Relaxed structures: amorphous B59Al35Zn6 oxide

A learned potential made each cell by melting and quenching, and DFT then relaxed it at 0 K.

A cell of the glass, with its volume free (Al14B24O59Zn2), relaxed in r2SCAN+rVV10:
99
Lattice="10.201 0 0 0 10.201 0 0 0 10.201" pbc="T T T"
O 3.652 1.448 0.021
O 7.508 5.742 0.001
O 2.4 9.099 0.003
B 9.408 8.309 0.138
O 2.19 6.723 0.212
B 1.159 9.633 0.187
O 2.155 4.093 0.33
O 6.635 9.825 0.326
B 2.853 7.843 0.399
B 6.916 0.91 0.497
B 7.455 6.858 0.739
O 0.136 9.062 0.843
O 8.536 7.653 0.962
O 4.143 7.887 0.991
B 0.967 1.574 1.088
B 4.989 6.794 1.224
B 3.341 1.207 1.291
Al 9.47 3.746 1.306
O 4.569 5.544 1.312
Al 1.846 5.489 1.418
O 6.285 7.197 1.417
O 10.009 2.094 1.452
Zn 5.543 9.344 1.726
O 6.777 1.527 1.77
O 2.103 1.581 1.815
B 4.129 4.507 2.122
O 0.265 5.013 2.074
O 4.208 0.601 2.191
O 4.742 3.366 2.166
O 8.232 3.587 2.581
O 1.425 7.121 2.669
O 2.94 4.845 2.832
Al 5.214 1.884 2.905
Al 7.924 1.804 3.213
B 0.897 8.228 3.248
O 1.415 9.484 3.303
O 8.162 0.09 3.65
Al 0.125 6.062 3.584
O 5.961 9.237 3.658
B 8.703 3.967 3.851
O 9.921 7.879 3.969
O 6.441 2.115 4.166
O 8.918 5.228 4.227
B 7.188 9.544 4.199
B 2.046 10.12 4.338
O 1.875 1.264 4.527
O 4.09 2.114 4.481
O 8.944 2.771 4.548
Al 2.853 5.058 4.642
O 4.102 6.544 4.71
Zn 4.533 8.445 4.664
B 2.782 2.236 4.799
O 1.245 5.809 4.989
O 2.862 9.4 5.176
O 4.627 4.449 5.257
B 5.063 5.764 5.307
O 2.312 3.415 5.433
Al 5.564 2.881 5.484
Al 9.298 8.652 5.462
O 7.509 8.962 5.474
O 6.22 6.069 5.941
O 10.2 9.999 5.927
O 7.154 3.862 6.127
Al 8.898 2.887 6.351
Al 0.304 5.903 6.638
O 4.873 8.673 6.552
B 0.651 0.623 6.749
O 9.969 4.242 6.718
B 6.583 4.946 6.738
O 9.55 7.394 6.673
O 0.375 1.963 6.779
O 5.15 2.092 6.974
Al 1.358 3.469 7.019
Al 6.516 8.784 7.029
Al 3.159 9.193 6.965
O 8.12 1.71 7.338
O 1.714 0.169 7.531
O 1.857 5.374 7.472
O 2.403 7.681 7.457
B 5.135 0.923 7.591
B 2.787 6.414 7.668
O 6.368 0.248 7.865
O 4.115 6.117 7.913
O 3.976 0.31 7.985
O 6.075 4.797 7.998
O 7.465 7.752 7.956
B 8.806 7.413 8.07
B 7.377 1.25 8.308
B 4.77 5.005 8.384
O 9.108 6.008 8.418
O 2.266 2.87 8.454
Al 2.589 1.125 8.847
O 9.529 8.293 8.998
O 4.148 4.112 9.176
B 2.856 3.745 9.455
B 8.622 5.283 9.468
O 7.38 1.653 9.609
O 9.221 4.155 9.863
O 1.077 0.797 10.035

A cell of the glass, with its volume free (Al14B24O60Zn3), relaxed in r2SCAN+rVV10:
101
Lattice="10.6451 0 0 0 10.6451 0 0 0 10.6451" pbc="T T T"
O 3.235 3.812 0.043
O 8.447 7.137 0.113
B 7.205 7.623 0.143
B 1.865 4.036 0.434
B 0.999 8.997 0.42
Zn 3.712 10.363 0.364
B 8.52 1.754 0.48
Al 4.608 4.974 0.56
O 1.636 7.861 0.629
O 10.323 9.204 0.595
O 9.63 5.242 0.693
B 9.389 10.173 0.783
Al 5.734 2.205 0.966
O 7.276 1.34 1.143
B 8.98 6.319 1.135
Al 4.736 8.013 1.126
O 3.926 6.446 1.23
O 6.41 7.681 1.195
O 1.657 4.984 1.339
O 4.501 1.109 1.435
O 9.422 2.449 1.443
O 5.551 3.88 1.731
Al 2.192 6.583 1.669
O 8.605 10.115 1.866
O 4.066 9.288 2.059
B 7.72 0.456 2.407
O 8.831 6.61 2.44
B 9.072 2.487 2.83
Al 4.597 0.1 2.952
B 6.135 4.386 2.966
O 6.506 10.513 2.985
O 6.324 5.674 3.157
O 1.189 9.797 3.215
O 8.324 1.43 3.28
O 2.034 6.923 3.334
O 2.91 0.75 3.633
O 9.422 3.535 3.572
Al 7.609 6.806 3.651
O 4.804 1.867 3.935
O 6.522 3.47 3.908
B 0.098 9.2 3.866
B 0.893 6.766 4.023
O 6.842 8.302 3.986
B 6.231 9.448 3.961
B 1.863 10.572 4.119
O 0.028 7.878 4.193
O 9.838 10.077 4.374
B 3.526 1.73 4.457
B 5.995 2.378 4.54
O 0.538 5.601 4.624
O 5.042 9.851 4.572
Al 9.639 4.805 4.703
O 8.563 6.195 5.096
O 4.41 7.324 5.444
O 1.683 10.575 5.429
O 3.009 2.335 5.488
O 4.132 4.838 5.532
B 4.251 6.104 5.471
O 6.475 1.811 5.62
B 9.3 9.861 5.633
O 8.513 8.849 5.912
O 9.41 3.86 6.262
Zn 4.383 9.06 6.297
Zn 8.018 2.467 6.358
Al 9.237 7.326 6.401
Al 3.243 3.687 6.519
O 9.876 0.004 6.646
O 0.304 8.195 6.885
Al 0.936 9.999 6.867
O 1.703 4.213 7.102
B 1.228 5.458 7.146
O 2.071 6.546 7.143
B 1.632 7.834 7.11
O 2.441 8.931 7.235
O 10.496 5.656 7.317
B 9.816 4.43 7.436
O 8.273 7.118 7.855
O 5.418 9.183 7.864
O 4.2 3.404 7.965
O 8.664 1.696 8.099
O 7.266 3.546 8.057
O 0.694 0.142 8.543
Al 9.442 0.193 8.473
B 8.032 8.19 8.585
B 8.363 2.927 8.73
O 9.571 3.895 8.664
Al 5.771 3.875 8.796
O 8.684 9.336 8.763
B 5.515 8.745 9.085
O 2.777 1.104 9.32
Al 3.647 2.58 9.444
B 1.698 0.292 9.469
O 6.797 8.132 9.489
O 5.523 5.24 9.795
O 5.365 2.49 9.933
O 4.611 8.809 10.135
O 8.307 2.843 10.197
O 9.245 0.599 10.502
O 0.936 3.275 10.461
Al 9.897 3.754 10.641
O 1.77 10.122 10.588

A cell of the glass, with its volume free (Al14B24O59Zn2), relaxed in r2SCAN+rVV10:
99
Lattice="10.5757 0 0 0 10.5757 0 0 0 10.5757" pbc="T T T"
Al 9.303 1.983 0.06
B 6.461 8.683 0.097
O 7.526 4.845 0.228
O 9.491 6.687 0.212
O 4.862 3.77 0.398
O 4.436 0.075 0.637
O 7.723 1.752 0.743
O 10.438 0.897 0.848
Al 9.313 5.002 0.917
O 1.634 7.274 0.94
Al 6.042 4.589 1.358
O 6.255 8.883 1.448
B 10.454 0.259 2.035
B 7.694 1.417 2.032
O 0.245 5.134 1.963
O 6.008 6.145 2.016
Al 5.274 10.417 2.109
B 1.304 7.407 2.232
O 9.377 9.984 2.421
O 6.818 0.551 2.643
Al 6.737 7.538 2.606
O 0.212 8.16 2.622
B 9.518 8.567 2.577
O 8.77 4.614 2.712
O 8.453 7.773 2.663
O 6.326 3.51 2.804
O 0.928 0.429 2.902
O 8.658 1.929 2.949
B 10.139 4.892 3.084
O 4.321 9.283 3.22
O 4.476 1.171 3.34
O 2.101 7.042 3.303
Al 7.919 3.387 3.705
Al 5.422 2.493 3.953
Zn 8.345 0.301 4.102
O 6.096 7.965 4.201
B 0.958 0.247 4.256
B 5.084 8.793 4.301
Al 3.669 10.573 4.325
O 10.565 4.858 4.39
B 2.053 7.297 4.637
O 2.102 0.105 4.934
O 6.918 2.259 4.935
O 10.338 0.293 4.953
O 4.39 3.282 5.114
O 3.35 7.356 5.191
O 8.58 3.98 5.316
O 8.264 9.365 5.29
O 4.802 9.651 5.412
O 1.037 7.581 5.481
B 9.87 4.535 5.551
B 4.71 4.311 5.88
B 3.996 6.635 6.099
O 3.797 5.279 6.247
B 10.083 0.115 6.316
O 6.048 4.534 6.345
B 7.509 9.118 6.262
Al 7.353 3.167 6.44
O 9.11 1.024 6.715
O 10.352 4.686 6.789
O 7.775 6.668 6.777
O 5.022 7.233 6.825
Al 0.587 8.112 7.06
O 0.087 9.812 7.137
Al 4.933 9.156 7.167
Al 6.238 6.059 7.272
O 6.741 9.16 7.266
O 3.267 8.849 7.543
O 6.279 2.286 7.636
B 8.756 6.521 7.674
B 5.517 1.307 7.798
O 8.663 3.02 7.816
O 9.83 7.275 7.792
O 4.805 0.285 7.856
B 9.014 1.692 7.91
Al 10.047 4.257 8.529
O 8.582 5.469 8.702
O 1.465 8.034 8.68
B 2.678 8.725 8.719
O 1.324 3.392 8.811
O 1.588 1.001 8.891
O 6.226 5.631 8.949
O 9.285 1.118 9.089
B 2.105 2.181 9.109
O 0.757 5.532 9.299
B 1.762 4.613 9.375
Zn 0.227 10.371 9.369
B 7.385 5.302 9.516
O 3.373 2.465 9.611
O 5.435 8.971 9.797
O 2.969 4.781 9.939
O 3.072 9.242 9.908
Al 0.627 7.205 10.11
B 3.789 3.663 10.198
O 7.654 8.186 10.21
O 10.043 8.767 10.171
O 9.735 3.656 10.317
B 4.3 9.677 10.316
B 8.978 7.939 10.435

A cell of the glass, with its volume free (Al14B24O60Zn3), relaxed in r2SCAN+rVV10:
101
Lattice="10.2169 0 0 0 10.2169 0 0 0 10.2169" pbc="T T T"
Al 3.801 4.066 0.069
O 3.838 8.445 0.185
B 1.458 2.372 0.266
B 7.241 1.718 0.446
O 9.857 9.887 0.502
O 4.045 5.725 0.597
O 3.756 0.445 0.654
O 10.005 4.116 0.839
B 9.912 5.498 0.768
O 8.011 8.055 0.833
B 3.195 9.384 0.945
O 0.619 6.296 1.411
O 7.408 0.81 1.468
O 1.627 1.729 1.55
O 4.094 3.217 1.671
O 2.142 9.289 1.747
Al 8.389 9.499 1.704
Al 0.787 0.124 1.806
Al 3.402 1.584 2.146
Al 4.29 6.444 2.237
O 6.311 3.041 2.448
O 7.835 4.932 2.359
B 1.496 6.143 2.498
O 5.49 7.638 2.483
B 7.617 3.575 2.572
O 2.653 6.805 2.6
O 8.623 2.719 2.83
B 4.999 3.62 2.797
O 9.741 9.788 2.909
B 6.692 7.902 3.019
O 7.121 9.271 3.048
O 4.676 0.533 3.087
Al 6.466 0.761 3.084
Zn 10.205 3.654 3.09
O 4.915 5.067 3.204
O 1.153 5.224 3.461
O 7.644 7.05 3.527
B 7.855 5.642 3.591
O 2.6 1.113 3.837
O 4.414 2.913 3.911
B 3.829 0.516 4.236
O 6.843 4.862 4.49
O 9.025 5.304 4.489
O 6.845 1.533 4.567
B 5.495 5.313 4.605
Al 9.791 9.32 4.607
O 0.467 7.782 4.884
O 0.818 3.347 4.984
O 5.436 6.66 5.13
B 4.199 3.304 5.187
Al 0.505 5.126 5.171
O 0.421 0.478 5.315
Al 1.646 1.867 5.321
O 4.09 0.108 5.467
O 4.768 4.477 5.623
B 7.131 1.814 5.807
O 8.475 9.315 5.758
Al 7.999 4.717 5.893
O 3.432 2.559 6.003
B 1.212 7.602 5.979
B 6.261 6.877 6.204
O 7.612 3.012 6.361
O 1.652 6.32 6.366
O 9.647 4.932 6.71
B 8.18 10.179 6.719
O 7.073 0.818 6.816
O 6.915 5.794 6.835
O 6.326 8.093 6.822
O 1.455 8.702 6.804
Al 3.538 0.914 6.963
Al 0.589 0.121 7.099
O 1.82 1.321 7.086
Zn 5.067 5.083 7.559
O 9.147 0.391 7.67
B 2.013 6.044 7.924
Zn 8.378 2.209 8.039
B 10.078 4.74 7.993
O 3.345 9.537 8.047
B 5.926 8.116 8.138
B 2.141 8.75 8.133
O 4.608 1.377 8.311
O 3.254 5.411 8.292
O 0.921 5.371 8.513
O 5.285 6.975 8.599
O 2.26 7.408 8.605
O 9.365 3.802 8.697
O 6.056 9.232 8.887
O 1.115 9.611 8.877
B 5.286 2.281 9.071
O 5.103 3.63 9.083
O 9.543 8.073 9.204
Al 4.568 9.977 9.347
Al 3.776 6.872 9.477
B 10.208 9.186 9.585
O 0.247 2.114 9.927
O 2.412 3.111 9.941
O 6.033 1.612 10.015
B 9.545 3.191 10.039
O 8.148 2.552 10.103
O 8.943 6.043 10.205
B 8.771 7.403 10.174

A cell of the glass, with its volume free (Al15B23O59Zn2), relaxed in r2SCAN+rVV10:
99
Lattice="10.4172 0 0 0 10.4172 0 0 0 10.4172" pbc="T T T"
O 7.793 9.599 0.022
B 9.787 2.303 0.08
Al 5.653 5.317 0.058
Zn 6.361 8.197 0.059
O 0.17 10.193 0.059
O 5.58 1.211 0.155
B 5.036 2.415 0.186
O 3.549 2.509 0.22
O 5.666 3.609 0.17
O 2.366 9.61 0.331
B 3.502 8.96 0.685
B 3.039 3.621 0.896
O 2.205 6.408 0.908
O 9.836 7.687 0.867
B 1.245 10.055 0.947
Al 6.87 0.352 0.971
O 9.822 5.339 1.192
O 9.751 2.982 1.31
O 5.022 6.21 1.344
B 9.313 6.623 1.424
B 9.327 4.188 1.701
O 6.046 9.377 1.718
Al 3.48 5.909 2.05
O 3.797 8.71 2.007
O 3.333 4.11 2.07
O 1.269 0.027 2.256
O 7.338 1.356 2.314
O 8.205 6.724 2.277
B 5.091 8.874 2.527
O 8.304 4.336 2.693
O 9.439 0.447 2.792
B 7.751 5.675 2.964
B 0.331 0.502 3.143
B 8.375 1.255 3.146
O 3.43 6.24 3.753
O 5.362 8.509 3.792
O 3.594 1.655 3.916
B 4.628 2.373 3.857
O 5.695 3.026 3.861
O 6.863 5.553 3.945
Al 7.376 3.523 4.136
O 8.394 2.031 4.316
O 0.728 1.033 4.355
O 0.552 6.057 4.636
Al 4.441 7.409 4.681
Al 2.18 6.296 5.007
Al 2.258 1.51 5.113
O 8.968 9.501 5.272
O 8.403 7.175 5.441
O 2.941 7.887 5.494
Zn 9.525 0.83 5.701
B 8.108 8.59 5.651
O 2.235 3.076 5.837
O 7.512 4.201 5.781
Al 7.001 6.024 5.788
O 5.247 6.431 5.919
Al 10.025 6.629 5.95
O 2.582 0.222 6.258
O 6.895 8.722 6.303
O 2.759 5.356 6.484
O 0.603 7.921 6.672
B 6.958 3.481 6.857
O 5.576 3.601 6.898
B 2.36 3.985 6.854
Al 2.471 8.83 6.948
O 4.445 1.533 7.177
O 10.04 5.548 7.304
Al 4.196 6.116 7.337
B 4.544 2.848 7.367
B 3.337 0.665 7.503
O 7.333 6.088 7.527
B 6.636 9.324 7.522
O 9.835 0.956 7.635
O 7.675 2.787 7.692
B 0.192 8.529 7.842
O 7.143 0.081 7.881
O 3.497 3.59 7.943
O 1.263 3.974 7.897
O 3.512 7.586 8.019
O 3.784 9.794 7.964
B 0.548 5.182 8.162
O 1.224 9.375 8.216
O 2.344 1.286 8.407
Al 8.241 1.314 8.356
O 5.812 8.542 8.367
O 9.467 8.424 8.521
B 6.651 6.129 8.623
B 4.365 8.662 8.632
O 5.262 5.685 8.714
Al 0.731 0.583 8.799
Al 2.166 2.901 9.124
O 0.934 5.929 9.279
O 0.591 2.169 9.839
O 8.651 1.759 10.024
O 7.07 6.336 9.952
O 4.353 8.571 10.109
Al 9.347 8.917 10.2
O 2.151 4.246 10.393
B 1.704 5.631 10.371

A cell of the glass, with its volume free (Al14B24O60Zn3), relaxed in r2SCAN+rVV10:
101
Lattice="10.3105 0 0 0 10.3105 0 0 0 10.3105" pbc="T T T"
O 2.611 6.074 0.203
B 7.199 7.722 0.205
B 3.324 10.182 0.225
O 1.047 1.716 0.375
Al 5.492 5.12 0.359
O 4.453 9.504 0.402
B 9.282 6.355 0.502
O 0.365 6.611 0.461
O 4.358 3.784 0.563
O 7.994 2.773 0.669
O 3.303 1.156 0.891
Al 9.625 1.904 0.956
B 2.233 1.951 0.968
Al 5.86 9.448 1.425
B 3.875 3.427 1.746
O 10.128 3.568 1.706
O 7.006 7.688 1.681
O 2.416 3.112 1.757
Al 8.381 4.261 1.798
O 6.614 4.918 1.782
O 4.623 6.001 1.849
Al 2.932 6.632 1.821
O 7.058 0.294 1.998
O 8.877 6.206 1.954
O 9.355 0.978 2.404
O 2.992 8.221 2.374
B 8.001 7.137 2.481
B 5.665 5.5 2.626
B 8.145 0.502 2.757
Al 1.138 3.931 2.828
O 4.459 3.434 2.95
O 1.781 5.693 2.998
O 5.013 9.3 3.032
B 3.617 9.109 3.18
O 8.142 3.478 3.424
O 8.114 7.519 3.742
O 5.782 5.689 3.945
O 8.059 0.191 4.145
O 2.921 9.85 4.083
B 1.347 6.374 4.202
B 9.081 3.119 4.282
O 10.271 3.921 4.31
O 1.072 7.649 4.281
O 2.143 3.419 4.435
Zn 6.247 9.723 4.415
Al 3.92 3.222 4.581
B 9.271 0.694 4.772
Al 1.459 9.266 4.816
B 4.786 5.936 4.885
B 7.695 7.21 5.01
O 0.025 10.229 4.974
O 9.201 2.028 5.13
B 1.096 4.03 5.241
O 4.306 7.118 5.172
O 1.228 5.544 5.34
O 4.574 1.862 5.371
O 4.351 4.72 5.54
O 8.032 6.032 5.574
O 6.974 8.213 5.577
O 5.494 10.17 6.223
B 4.619 0.918 6.325
O 2.047 9.003 6.525
O 1.005 3.694 6.644
Zn 3.561 7.793 6.833
B 8.036 5.651 6.933
Al 6.425 8.921 7.071
Al 0.947 5.86 7.197
O 7.355 4.33 7.285
Al 3.844 4.859 7.272
O 3.784 0.927 7.43
O 9.401 5.446 7.405
O 2.715 6.122 7.417
O 0.4 7.545 7.441
B 0.964 8.805 7.361
B 0.704 2.769 7.639
B 3.042 2.022 7.734
O 3.531 3.261 7.765
O 7.381 6.705 7.8
O 5.286 7.838 7.894
O 7.835 9.528 7.871
O 1.653 1.802 8.012
O 0.279 9.742 8.02
B 6.435 4.395 8.226
O 5.357 5.349 8.155
Zn 9.015 8.002 8.292
O 9.92 2.855 8.417
B 6.06 6.764 8.417
Al 9.604 4.501 8.872
O 0.957 5.17 8.988
O 6.824 1.505 9.31
Al 7.806 0.061 9.406
Al 0.8 0.427 9.356
O 6.469 3.848 9.492
O 2.24 9.831 9.808
O 6.191 6.69 9.9
O 9.384 0.567 10.003
B 7.103 2.619 9.953
B 1.343 5.961 10.081
O 8.572 7.46 10.168
O 6.866 9.073 10.208
O 8.807 5.067 10.294
